Relaxed structures from a DFT study of these cases:
- the reaction NH2* + AcOH → OAc* + NH3 (AcOH = acetic acid) on amorphous Si3N4 with 4.3 NH2 and 4.3 NH per nm²
- the reaction AcOH → OAc* + H* (by O-H scission, opening one of the surface's Si-N bonds; AcOH = acetic acid) on amorphous Si3N4 with 4.3 NH2 and 4.3 NH per nm²
- acetic acid adsorbed on amorphous Si3N4 with 4.3 NH2 and 4.3 NH per nm²

They can include metastable forms and reference structures, such as a clean host or a free molecule. Learned potentials proposed many of the starting structures, and made any amorphous part.

A slab (C2H32N46O2Si31), relaxed in r2SCAN+rVV10 with the first 39 atoms held:
113
Lattice="10.7284 0 0 0.5929 10.8538 0 0 0 27.5" pbc="T T F"
H 2.188 4.547 6
H 5.754 2.33 6.18
H 10.494 4.26 6.169
H 3.997 7.335 6.398
H 6.981 8.052 6.418
H 3.483 2.948 6.589
H 6.258 10.457 6.727
H 5.228 4.858 6.786
Si 1.007 4.578 6.898
H 1.956 8.568 7.009
H 10.335 1.802 7.178
N 3.734 6.919 7.282
Si 5.192 1.868 7.478
N 3.711 2.662 7.536
N 8.811 6.255 7.483
H 2.967 10.382 7.474
N 5.474 0.144 7.553
H 8.732 0.884 7.606
H 11.187 8.916 7.608
N 0.959 6.191 7.706
Si 7.428 7.49 7.714
N 8.138 0.096 7.828
Si 4.791 5.75 7.882
Si 2.231 7.385 7.867
N 10.335 8.554 8.019
N 1.193 3.546 8.276
Si 10.277 6.88 8.401
N 3.258 10.443 8.433
Si 10.619 2.415 8.501
N 6.178 6.616 8.522
Si 6.696 0.455 8.708
N 6.376 2.136 8.84
Si 2.89 3.427 8.774
Si 9.291 9.658 8.783
Si 8.696 4.95 8.914
N 7.897 8.588 8.904
N 9.094 3.269 8.985
N 3.942 4.813 9.137
N 2.371 7.853 9.543
Si 2.261 0.793 9.617
N 0.54 1.143 9.566
Si 3.487 9.261 9.629
Si 7.495 3.03 9.841
N 9.806 5.948 9.785
N 7.271 4.74 9.886
N 3.085 2.254 9.988
N 4.979 8.628 10.005
Si 6.64 8.916 10.041
Si 6.427 6.201 10.218
N 7.099 10.532 10.342
N 9.643 10.531 10.315
Si 3.928 5.093 10.822
N 3.416 10.555 10.814
Si 10.518 0.284 10.902
Si 1.965 7.064 11.093
N 7.033 7.591 11.1
N 5.013 6.283 11.25
N 2.307 5.348 11.284
N 7.786 2.465 11.465
Si 10.031 5.742 11.451
Si 8.419 10.342 11.509
Si 3.662 2.447 11.609
N 4.649 3.786 11.583
Si 4.71 7.943 11.622
N 0.95 9.7 11.628
N 11.101 7.068 11.709
N 10.526 4.118 11.866
N 3.028 7.984 12.148
N 4.734 1.265 12.245
N 10.485 1.361 12.283
Si 9.426 2.773 12.296
Si 4.367 10.705 12.273
Si 1.463 4.274 12.398
Si 10.619 8.566 12.375
N 8.952 8.864 12.35
Si 6.448 1.766 12.547
H 5.114 4.001 12.461
N 8.703 6.012 12.492
N 2.233 2.707 12.557
Si 7.912 7.509 12.556
N 5.25 9.278 12.598
Si 2.141 9.359 12.823
N 7.379 0.382 12.9
Si 1.281 1.427 13.226
H 8.664 5.383 13.287
N 2.918 10.825 13.325
H 5.735 9.102 13.472
H 7.902 10.678 13.743
N 6.184 2.875 13.827
N 8.997 3.151 13.94
N 1.489 5.096 13.924
N 0.85 8.724 13.879
N 7.054 7.626 14.04
H 2.318 5.654 14.084
H 6.938 3.431 14.204
H 8.56 2.357 14.399
H 6.607 6.797 14.405
H 1.018 7.848 14.369
H 5.414 2.722 14.457
H 9.857 3.32 14.458
H 1.304 4.52 14.736
N 0.868 1.956 14.823
H 7.53 8.138 14.775
H 10.962 9.674 14.965
H 0.295 1.281 15.323
H 1.711 2.09 15.372
O 8.577 9.665 15.547
O 10.702 10.369 15.719
C 9.42 10.41 16.016
H 8.94 1.582 16.72
C 8.501 0.629 17.02
H 7.425 0.724 17.131
H 8.946 0.365 17.982

A slab (C2H32N46O2Si31), relaxed in r2SCAN+rVV10 with the first 39 atoms held:
113
Lattice="10.7284 0 0 0.5929 10.8538 0 0 0 27.5" pbc="T T F"
H 2.188 4.547 6
H 5.754 2.33 6.18
H 10.494 4.26 6.169
H 3.997 7.335 6.398
H 6.981 8.052 6.418
H 3.483 2.948 6.589
H 6.258 10.457 6.727
H 5.228 4.858 6.786
Si 1.007 4.578 6.898
H 1.956 8.568 7.009
H 10.335 1.802 7.178
N 3.734 6.919 7.282
Si 5.192 1.868 7.478
N 3.711 2.662 7.536
N 8.811 6.255 7.483
H 2.967 10.382 7.474
N 5.474 0.144 7.553
H 8.732 0.884 7.606
H 11.187 8.916 7.608
N 0.959 6.191 7.706
Si 7.428 7.49 7.714
N 8.138 0.096 7.828
Si 4.791 5.75 7.882
Si 2.231 7.385 7.867
N 10.335 8.554 8.019
N 1.193 3.546 8.276
Si 10.277 6.88 8.401
N 3.258 10.443 8.433
Si 10.619 2.415 8.501
N 6.178 6.616 8.522
Si 6.696 0.455 8.708
N 6.376 2.136 8.84
Si 2.89 3.427 8.774
Si 9.291 9.658 8.783
Si 8.696 4.95 8.914
N 7.897 8.588 8.904
N 9.094 3.269 8.985
N 3.942 4.813 9.137
N 2.371 7.853 9.543
Si 2.268 0.796 9.617
N 0.547 1.143 9.56
Si 3.488 9.26 9.632
Si 7.494 3.031 9.839
N 9.799 5.967 9.783
N 7.277 4.744 9.896
N 3.08 2.267 10.003
N 4.982 8.626 9.998
Si 6.638 8.92 10.04
Si 6.422 6.204 10.217
N 7.105 10.533 10.342
N 9.648 10.538 10.304
Si 3.924 5.09 10.823
N 3.434 10.561 10.808
Si 10.53 0.271 10.89
Si 1.975 7.071 11.107
N 7.017 7.599 11.118
N 5.008 6.282 11.233
N 2.305 5.342 11.3
Si 10.034 5.751 11.439
N 7.782 2.462 11.459
Si 8.433 10.341 11.501
Si 3.662 2.448 11.626
N 4.647 3.792 11.61
Si 4.72 7.939 11.623
N 0.973 9.685 11.595
N 10.515 4.106 11.787
N 0.392 7.046 11.76
N 3.044 8.001 12.137
N 4.742 1.265 12.243
N 10.485 1.362 12.264
Si 9.422 2.77 12.265
N 8.981 8.864 12.334
Si 4.382 10.702 12.266
Si 1.435 4.24 12.356
Si 10.651 8.578 12.413
H 5.03 4.08 12.504
N 8.746 6.039 12.523
Si 6.448 1.772 12.552
N 2.231 2.707 12.593
Si 7.932 7.525 12.55
N 5.248 9.273 12.61
Si 2.146 9.369 12.831
N 7.383 0.382 12.889
Si 1.269 1.394 13.225
H 8.547 5.307 13.198
N 2.944 10.837 13.314
H 5.891 9.153 13.388
H 7.894 10.683 13.73
N 6.21 2.794 13.905
N 8.998 3.23 13.885
N 0.865 8.813 13.866
N 1.354 4.9 13.997
N 7.096 7.719 14.044
H 6.783 3.6 14.1
H 0.541 5.5 14.11
H 5.29 2.867 14.307
H 6.368 7.047 14.295
H 8.428 2.565 14.395
H 9.833 3.392 14.437
H 1.243 4.123 14.648
H 1.023 8.114 14.58
H 2.349 5.9 14.741
O 4.728 6.126 14.666
N 0.781 1.81 14.838
H 7.72 7.851 14.83
H 10.678 1.312 15.136
C 3.969 6.869 15.273
H 4.21 8.97 15.33
O 2.671 6.674 15.353
H 1.509 1.611 15.515
C 4.399 8.118 15.99
H 5.459 8.09 16.223
H 3.805 8.263 16.891

A slab (C2H32N46O2Si31), relaxed in r2SCAN+rVV10 with the first 39 atoms held:
113
Lattice="10.7284 0 0 0.5929 10.8538 0 0 0 27.5" pbc="T T F"
H 2.188 4.547 6
H 5.754 2.33 6.18
H 10.494 4.26 6.169
H 3.997 7.335 6.398
H 6.981 8.052 6.418
H 3.483 2.948 6.589
H 6.258 10.457 6.727
H 5.228 4.858 6.786
Si 1.007 4.578 6.898
H 1.956 8.568 7.009
H 10.335 1.802 7.178
N 3.734 6.919 7.282
Si 5.192 1.868 7.478
N 3.711 2.662 7.536
N 8.811 6.255 7.483
H 2.967 10.382 7.474
N 5.474 0.144 7.553
H 8.732 0.884 7.606
H 11.187 8.916 7.608
N 0.959 6.191 7.706
Si 7.428 7.49 7.714
N 8.138 0.096 7.828
Si 4.791 5.75 7.882
Si 2.231 7.385 7.867
N 10.335 8.554 8.019
N 1.193 3.546 8.276
Si 10.277 6.88 8.401
N 3.258 10.443 8.433
Si 10.619 2.415 8.501
N 6.178 6.616 8.522
Si 6.696 0.455 8.708
N 6.376 2.136 8.84
Si 2.89 3.427 8.774
Si 9.291 9.658 8.783
Si 8.696 4.95 8.914
N 7.897 8.588 8.904
N 9.094 3.269 8.985
N 3.942 4.813 9.137
N 2.371 7.853 9.543
Si 2.259 0.795 9.616
N 0.537 1.14 9.566
Si 3.484 9.262 9.629
Si 7.496 3.029 9.841
N 9.803 5.96 9.789
N 7.276 4.742 9.896
N 3.08 2.259 9.993
N 4.978 8.629 10.001
Si 6.637 8.916 10.04
Si 6.422 6.201 10.216
N 7.102 10.529 10.343
N 9.645 10.518 10.319
Si 3.923 5.099 10.82
N 3.418 10.558 10.808
Si 10.525 0.266 10.906
Si 1.96 7.075 11.1
N 7.037 7.587 11.097
N 5.009 6.29 11.244
N 2.293 5.349 11.258
N 7.788 2.458 11.462
Si 10.029 5.748 11.453
Si 8.423 10.329 11.512
Si 3.665 2.451 11.613
N 4.642 3.797 11.596
Si 4.693 7.947 11.617
N 0.957 9.676 11.615
N 10.518 4.114 11.839
N 11.108 7.05 11.768
N 3.027 7.995 12.144
N 4.74 1.264 12.227
N 10.492 1.355 12.281
Si 9.428 2.761 12.287
Si 1.459 4.253 12.35
Si 4.37 10.708 12.262
Si 10.63 8.573 12.432
N 8.952 8.853 12.38
Si 6.446 1.765 12.543
H 5.075 4.026 12.486
N 8.737 6.032 12.536
N 2.231 2.713 12.563
Si 7.9 7.504 12.552
N 5.256 9.28 12.587
Si 2.138 9.371 12.843
N 7.383 0.381 12.897
Si 1.285 1.42 13.235
H 8.538 5.301 13.21
N 2.935 10.838 13.314
H 5.748 9.131 13.461
H 7.854 10.665 13.722
N 6.175 2.839 13.841
N 8.997 3.172 13.923
N 1.587 5.024 13.929
N 0.856 8.814 13.882
H 1.058 5.888 13.989
N 6.977 7.609 14.018
H 6.198 6.969 14.14
H 6.91 3.41 14.226
H 8.547 2.397 14.401
H 5.383 2.694 14.449
H 9.858 3.34 14.44
H 3.106 5.376 14.355
H 0.967 8.162 14.644
H 1.316 4.406 14.69
N 0.868 1.952 14.826
O 4.041 5.601 14.754
H 7.527 7.616 14.867
H 0.26 1.329 15.343
H 1.698 2.131 15.386
C 4.356 4.666 15.637
H 6.434 5.198 15.682
O 3.693 3.663 15.836
C 5.627 4.977 16.382
H 5.903 4.141 17.019
H 5.476 5.87 16.992

A slab (C2H32N46O2Si31), relaxed in r2SCAN+rVV10 with the first 39 atoms held:
113
Lattice="10.7284 0 0 0.5929 10.8538 0 0 0 27.5" pbc="T T F"
H 2.188 4.547 6
H 5.754 2.33 6.18
H 10.494 4.26 6.169
H 3.997 7.335 6.398
H 6.981 8.052 6.418
H 3.483 2.948 6.589
H 6.258 10.457 6.727
H 5.228 4.858 6.786
Si 1.007 4.578 6.898
H 1.956 8.568 7.009
H 10.335 1.802 7.178
N 3.734 6.919 7.282
Si 5.192 1.868 7.478
N 3.711 2.662 7.536
N 8.811 6.255 7.483
H 2.967 10.382 7.474
N 5.474 0.144 7.553
H 8.732 0.884 7.606
H 11.187 8.916 7.608
N 0.959 6.191 7.706
Si 7.428 7.49 7.714
N 8.138 0.096 7.828
Si 4.791 5.75 7.882
Si 2.231 7.385 7.867
N 10.335 8.554 8.019
N 1.193 3.546 8.276
Si 10.277 6.88 8.401
N 3.258 10.443 8.433
Si 10.619 2.415 8.501
N 6.178 6.616 8.522
Si 6.696 0.455 8.708
N 6.376 2.136 8.84
Si 2.89 3.427 8.774
Si 9.291 9.658 8.783
Si 8.696 4.95 8.914
N 7.897 8.588 8.904
N 9.094 3.269 8.985
N 3.942 4.813 9.137
N 2.371 7.853 9.543
Si 2.261 0.794 9.617
N 0.539 1.139 9.563
Si 3.486 9.26 9.627
Si 7.496 3.028 9.842
N 9.802 5.962 9.789
N 7.274 4.74 9.892
N 3.082 2.257 9.993
N 4.979 8.626 9.998
Si 6.638 8.916 10.039
Si 6.425 6.2 10.218
N 7.1 10.53 10.341
N 9.644 10.525 10.315
Si 3.92 5.096 10.822
N 3.419 10.555 10.811
Si 10.521 0.278 10.899
Si 1.967 7.061 11.097
N 7.032 7.592 11.102
N 5.01 6.284 11.247
N 2.293 5.342 11.265
N 7.788 2.456 11.462
Si 10.032 5.738 11.451
Si 8.42 10.34 11.507
Si 3.658 2.449 11.616
N 4.643 3.791 11.591
Si 4.706 7.945 11.615
N 0.953 9.687 11.614
N 10.527 4.112 11.833
N 0.385 7.048 11.762
N 3.03 7.992 12.139
N 4.739 1.268 12.239
N 10.484 1.356 12.276
Si 9.433 2.773 12.286
Si 4.376 10.707 12.267
Si 1.467 4.262 12.397
Si 10.626 8.567 12.394
N 8.956 8.862 12.366
Si 6.447 1.772 12.548
H 5.086 4.029 12.471
N 8.719 6.022 12.509
N 2.231 2.7 12.569
Si 7.908 7.508 12.558
N 5.254 9.279 12.59
Si 2.153 9.371 12.813
N 7.378 0.384 12.897
Si 1.274 1.416 13.233
H 8.602 5.345 13.255
N 2.933 10.832 13.317
H 5.772 9.107 13.448
H 7.82 10.649 13.704
N 6.196 2.837 13.859
N 9.002 3.182 13.92
N 0.859 8.797 13.881
N 1.599 4.967 13.962
N 7.018 7.641 14.03
H 1.197 5.884 14.091
H 6.912 3.454 14.209
H 6.37 6.894 14.247
H 8.603 2.397 14.426
H 5.34 2.818 14.387
H 9.846 3.437 14.425
H 0.999 8.03 14.528
H 1.355 4.359 14.732
N 0.825 1.891 14.83
H 7.599 7.835 14.843
H 10.803 9.828 14.84
H 10.801 1.342 15.233
O 10.252 10.481 15.434
H 1.61 1.856 15.47
O 9.068 8.638 15.889
H 7.248 0.605 16.004
C 9.232 9.841 15.982
C 8.297 10.763 16.714
H 7.523 10.193 17.219
H 8.261 0.511 17.433

A slab (C2H32N46O2Si31), relaxed in r2SCAN+rVV10 with the first 39 atoms held:
113
Lattice="10.7284 0 0 0.5929 10.8538 0 0 0 27.5" pbc="T T F"
H 2.188 4.547 6
H 5.754 2.33 6.18
H 10.494 4.26 6.169
H 3.997 7.335 6.398
H 6.981 8.052 6.418
H 3.483 2.948 6.589
H 6.258 10.457 6.727
H 5.228 4.858 6.786
Si 1.007 4.578 6.898
H 1.956 8.568 7.009
H 10.335 1.802 7.178
N 3.734 6.919 7.282
Si 5.192 1.868 7.478
N 3.711 2.662 7.536
N 8.811 6.255 7.483
H 2.967 10.382 7.474
N 5.474 0.144 7.553
H 8.732 0.884 7.606
H 11.187 8.916 7.608
N 0.959 6.191 7.706
Si 7.428 7.49 7.714
N 8.138 0.096 7.828
Si 4.791 5.75 7.882
Si 2.231 7.385 7.867
N 10.335 8.554 8.019
N 1.193 3.546 8.276
Si 10.277 6.88 8.401
N 3.258 10.443 8.433
Si 10.619 2.415 8.501
N 6.178 6.616 8.522
Si 6.696 0.455 8.708
N 6.376 2.136 8.84
Si 2.89 3.427 8.774
Si 9.291 9.658 8.783
Si 8.696 4.95 8.914
N 7.897 8.588 8.904
N 9.094 3.269 8.985
N 3.942 4.813 9.137
N 2.371 7.853 9.543
Si 2.264 0.796 9.618
N 0.542 1.141 9.561
Si 3.484 9.261 9.629
Si 7.495 3.03 9.839
N 9.801 5.963 9.786
N 7.274 4.742 9.892
N 3.079 2.265 10.002
N 4.979 8.627 9.996
Si 6.637 8.918 10.037
Si 6.422 6.2 10.216
N 7.101 10.531 10.341
N 9.644 10.526 10.31
Si 3.916 5.096 10.821
N 3.424 10.557 10.809
Si 10.522 0.274 10.895
Si 1.965 7.067 11.099
N 7.021 7.595 11.108
N 5.007 6.282 11.24
N 2.292 5.345 11.268
Si 10.037 5.744 11.447
N 7.784 2.461 11.459
Si 8.425 10.335 11.504
Si 3.655 2.449 11.629
N 4.634 3.798 11.617
Si 4.712 7.943 11.614
N 0.963 9.686 11.602
N 10.53 4.112 11.819
N 0.384 7.052 11.76
N 3.035 7.996 12.138
N 4.74 1.265 12.235
N 10.477 1.362 12.267
Si 9.426 2.78 12.275
Si 4.378 10.704 12.265
Si 1.46 4.261 12.391
Si 10.637 8.577 12.412
N 8.963 8.86 12.357
Si 6.45 1.767 12.548
H 5.027 4.088 12.504
N 8.728 6.025 12.51
Si 7.919 7.511 12.547
N 2.226 2.7 12.593
N 5.25 9.275 12.598
Si 2.142 9.375 12.827
N 7.383 0.38 12.889
Si 1.262 1.4 13.227
H 8.576 5.314 13.219
N 2.94 10.836 13.317
H 5.816 9.123 13.427
H 7.888 10.684 13.73
N 6.211 2.758 13.923
N 8.994 3.243 13.89
N 0.858 8.817 13.867
N 1.573 4.978 13.962
N 7.051 7.655 14.04
H 6.765 3.582 14.102
H 1.093 5.861 14.08
H 5.264 2.887 14.241
H 6.45 6.871 14.289
H 8.442 2.577 14.418
H 9.828 3.45 14.429
H 3.266 7.257 14.479
H 0.959 8.144 14.612
H 1.356 4.355 14.73
N 0.765 1.812 14.836
H 7.658 7.855 14.826
O 5.18 5.393 14.943
H 10.655 1.325 15.128
H 1.486 1.621 15.521
C 3.66 7.161 15.495
C 4.246 5.798 15.603
H 4.452 7.903 15.602
H 2.876 7.332 16.228
H 4.101 4.171 16.505
O 3.652 5.029 16.535

A slab (H28N46Si31), relaxed in r2SCAN+rVV10 with the first 39 atoms held:
105
Lattice="10.7284 0 0 0.5929 10.8538 0 0 0 27.5" pbc="T T F"
H 2.188 4.547 6
H 5.754 2.33 6.18
H 10.494 4.26 6.169
H 3.997 7.335 6.398
H 6.981 8.052 6.418
H 3.483 2.948 6.589
H 6.258 10.457 6.727
H 5.228 4.858 6.786
Si 1.007 4.578 6.898
H 1.956 8.568 7.009
H 10.335 1.802 7.178
N 3.734 6.919 7.282
Si 5.192 1.868 7.478
N 3.711 2.662 7.536
N 8.811 6.255 7.483
H 2.967 10.382 7.474
N 5.474 0.144 7.553
H 8.732 0.884 7.606
H 11.187 8.916 7.608
N 0.959 6.191 7.706
Si 7.428 7.49 7.714
N 8.138 0.096 7.828
Si 4.791 5.75 7.882
Si 2.231 7.385 7.867
N 10.335 8.554 8.019
N 1.193 3.546 8.276
Si 10.277 6.88 8.401
N 3.258 10.443 8.433
Si 10.619 2.415 8.501
N 6.178 6.616 8.522
Si 6.696 0.455 8.708
N 6.376 2.136 8.84
Si 2.89 3.427 8.774
Si 9.291 9.658 8.783
Si 8.696 4.95 8.914
N 7.897 8.588 8.904
N 9.094 3.269 8.985
N 3.942 4.813 9.137
N 2.371 7.853 9.543
Si 2.26 0.794 9.616
N 0.538 1.137 9.562
Si 3.485 9.261 9.629
Si 7.496 3.029 9.838
N 9.804 5.959 9.787
N 7.274 4.741 9.891
N 3.076 2.261 9.996
N 4.979 8.625 9.999
Si 6.638 8.916 10.039
Si 6.424 6.199 10.215
N 7.101 10.53 10.344
N 9.643 10.518 10.316
Si 3.916 5.099 10.822
N 3.425 10.559 10.807
Si 10.522 0.268 10.898
Si 1.962 7.07 11.101
N 7.038 7.588 11.097
N 5.012 6.283 11.249
N 2.291 5.348 11.266
Si 10.041 5.742 11.449
N 7.787 2.461 11.459
Si 8.422 10.338 11.511
Si 3.652 2.447 11.62
N 4.63 3.793 11.596
Si 4.699 7.944 11.616
N 0.962 9.683 11.612
N 10.532 4.113 11.831
N 11.108 7.057 11.759
N 3.033 7.995 12.142
N 4.74 1.269 12.238
N 10.477 1.356 12.27
Si 9.433 2.776 12.275
Si 4.377 10.706 12.262
Si 1.47 4.262 12.396
Si 10.634 8.577 12.424
N 8.955 8.863 12.378
Si 6.447 1.775 12.542
H 5.075 4.032 12.474
N 8.728 6.021 12.511
Si 7.919 7.505 12.542
N 2.223 2.693 12.58
N 5.263 9.278 12.586
Si 2.143 9.368 12.839
N 7.384 0.391 12.898
Si 1.268 1.398 13.224
H 8.589 5.32 13.23
N 2.943 10.831 13.316
H 5.756 9.115 13.457
H 7.852 10.675 13.722
N 6.192 2.843 13.852
N 8.999 3.211 13.905
N 0.858 8.813 13.877
N 1.62 4.978 13.955
N 7.031 7.624 14.033
H 1.305 5.93 14.067
H 6.884 3.494 14.184
H 6.408 6.856 14.25
H 8.541 2.464 14.415
H 5.334 2.819 14.377
H 9.846 3.433 14.421
H 0.964 8.147 14.627
H 1.365 4.405 14.748
N 0.78 1.826 14.832
H 7.614 7.799 14.842
H 10.726 1.277 15.166
H 1.535 1.716 15.499

A slab (C2H32N46O2Si31), relaxed in r2SCAN+rVV10 with the first 39 atoms held:
113
Lattice="10.7284 0 0 0.5929 10.8538 0 0 0 27.5" pbc="T T F"
H 2.188 4.547 6
H 5.754 2.33 6.18
H 10.494 4.26 6.169
H 3.997 7.335 6.398
H 6.981 8.052 6.418
H 3.483 2.948 6.589
H 6.258 10.457 6.727
H 5.228 4.858 6.786
Si 1.007 4.578 6.898
H 1.956 8.568 7.009
H 10.335 1.802 7.178
N 3.734 6.919 7.282
Si 5.192 1.868 7.478
N 3.711 2.662 7.536
N 8.811 6.255 7.483
H 2.967 10.382 7.474
N 5.474 0.144 7.553
H 8.732 0.884 7.606
H 11.187 8.916 7.608
N 0.959 6.191 7.706
Si 7.428 7.49 7.714
N 8.138 0.096 7.828
Si 4.791 5.75 7.882
Si 2.231 7.385 7.867
N 10.335 8.554 8.019
N 1.193 3.546 8.276
Si 10.277 6.88 8.401
N 3.258 10.443 8.433
Si 10.619 2.415 8.501
N 6.178 6.616 8.522
Si 6.696 0.455 8.708
N 6.376 2.136 8.84
Si 2.89 3.427 8.774
Si 9.291 9.658 8.783
Si 8.696 4.95 8.914
N 7.897 8.588 8.904
N 9.094 3.269 8.985
N 3.942 4.813 9.137
N 2.371 7.853 9.543
Si 2.223 0.799 9.608
N 0.512 1.115 9.599
Si 3.458 9.267 9.638
Si 7.496 3.034 9.836
N 9.798 5.984 9.793
N 7.271 4.747 9.884
N 3.052 2.264 10.001
N 4.973 8.68 9.963
Si 6.622 8.939 9.992
Si 6.389 6.191 10.205
N 7.139 10.538 10.322
N 9.743 10.409 10.355
Si 3.893 5.102 10.819
N 3.313 10.555 10.818
Si 10.572 0.202 11.035
Si 1.991 7.111 11.131
N 6.888 7.636 11.122
N 4.979 6.284 11.206
N 2.284 5.378 11.287
N 7.799 2.467 11.45
Si 10.035 5.761 11.451
Si 8.437 10.287 11.48
Si 3.644 2.471 11.617
N 4.633 3.806 11.587
Si 4.809 7.962 11.598
N 10.526 4.139 11.819
N 0.401 7.065 11.814
N 3.101 8.049 12.088
N 4.75 1.269 12.157
N 0.881 9.676 12.157
Si 4.344 10.742 12.236
N 10.501 1.399 12.288
Si 9.444 2.799 12.259
N 8.851 8.794 12.258
Si 1.453 4.307 12.42
Si 6.452 1.748 12.504
H 5.064 4.043 12.474
N 8.676 6.008 12.466
Si 7.82 7.463 12.549
Si 10.483 8.469 12.545
N 2.239 2.76 12.615
N 5.231 9.32 12.647
N 7.292 0.292 12.846
H 6.185 9.606 12.854
Si 2.343 9.323 13.063
H 8.549 5.288 13.17
N 2.393 0.082 13.313
Si 1.29 1.445 13.252
H 7.69 0.047 13.745
N 6.209 2.805 13.822
N 9.012 3.229 13.895
N 1.474 5.022 13.994
N 6.985 7.423 14.043
H 6.926 3.421 14.169
H 0.857 5.809 14.155
H 6.189 8.014 14.234
O 10.391 8.015 14.199
H 8.598 2.47 14.426
H 5.419 2.679 14.433
H 9.859 3.485 14.395
H 6.86 6.517 14.469
N 2.351 8.636 14.616
H 2.243 7.641 14.738
H 1.398 4.357 14.753
N 0.765 1.808 14.86
O 9.875 10.048 14.997
H 10.683 1.266 15.141
C 9.999 8.847 15.157
H 2.073 9.168 15.424
H 1.49 1.67 15.553
H 8.843 7.524 16.318
C 9.733 8.142 16.452
H 10.562 7.476 16.698
H 9.565 8.86 17.249

A slab (H28N46Si31), relaxed in r2SCAN+rVV10 with the first 39 atoms held:
105
Lattice="10.7284 0 0 0.5929 10.8538 0 0 0 27.5" pbc="T T F"
H 2.188 4.547 6
H 5.754 2.33 6.18
H 10.494 4.261 6.169
H 3.997 7.335 6.398
H 6.981 8.052 6.417
H 3.483 2.948 6.589
H 6.258 10.457 6.727
H 5.228 4.859 6.786
Si 1.007 4.577 6.898
H 1.956 8.568 7.009
H 10.335 1.802 7.178
N 3.734 6.919 7.282
Si 5.192 1.868 7.478
N 3.711 2.662 7.536
N 8.811 6.255 7.483
H 2.967 10.382 7.474
N 5.474 0.144 7.553
H 8.732 0.884 7.605
H 11.187 8.916 7.608
N 0.959 6.191 7.706
Si 7.428 7.49 7.714
N 8.138 0.096 7.828
Si 4.791 5.75 7.882
Si 2.231 7.385 7.867
N 10.335 8.554 8.019
N 1.193 3.546 8.275
Si 10.277 6.88 8.401
N 3.258 10.443 8.433
Si 10.619 2.415 8.501
N 6.178 6.616 8.522
Si 6.697 0.455 8.707
N 6.376 2.136 8.839
Si 2.889 3.427 8.774
Si 9.291 9.658 8.783
Si 8.696 4.95 8.914
N 7.897 8.588 8.904
N 9.094 3.269 8.985
N 3.942 4.813 9.137
N 2.371 7.853 9.543
Si 2.255 0.796 9.612
N 0.534 1.143 9.567
Si 3.473 9.262 9.639
Si 7.492 3.033 9.843
N 9.797 5.969 9.789
N 7.276 4.75 9.899
N 3.076 2.261 9.994
N 4.974 8.641 9.992
Si 6.623 8.929 10.009
Si 6.405 6.203 10.219
N 7.101 10.532 10.34
N 9.648 10.519 10.304
Si 3.915 5.084 10.822
N 3.396 10.565 10.811
Si 10.522 0.264 10.9
Si 1.999 7.075 11.111
N 6.942 7.638 11.145
N 4.994 6.275 11.228
N 2.299 5.343 11.275
N 7.77 2.462 11.465
Si 10.056 5.75 11.45
Si 8.432 10.297 11.488
Si 3.641 2.437 11.62
N 4.632 3.779 11.61
Si 4.777 7.948 11.632
N 0.957 9.678 11.617
N 10.53 4.11 11.815
N 0.412 7.047 11.758
N 3.075 8.022 12.14
N 4.719 1.245 12.226
N 10.45 1.351 12.277
Si 9.422 2.785 12.27
N 8.963 8.822 12.316
Si 4.325 10.7 12.278
Si 1.464 4.259 12.395
Si 10.638 8.556 12.412
Si 6.425 1.742 12.528
H 5.025 4.055 12.502
N 8.758 6.041 12.527
N 2.209 2.684 12.575
Si 7.895 7.489 12.564
N 5.222 9.285 12.694
H 6.186 9.574 12.832
N 7.271 0.285 12.858
Si 2.133 9.356 12.85
H 8.513 5.27 13.142
Si 1.243 1.399 13.23
N 2.907 10.832 13.328
H 8.157 10.84 13.775
N 6.219 2.739 13.904
N 8.986 3.258 13.882
N 0.843 8.795 13.876
N 1.603 4.965 13.956
N 6.975 7.414 14.001
H 6.785 3.552 14.087
H 1.301 5.92 14.074
H 6.222 8.041 14.235
H 8.446 2.593 14.424
H 5.317 2.766 14.35
H 9.822 3.48 14.413
H 0.941 8.131 14.629
H 1.349 4.39 14.747
N 0.758 1.846 14.831
H 7.403 7.008 14.818
H 10.69 1.321 15.172
H 1.508 1.734 15.503
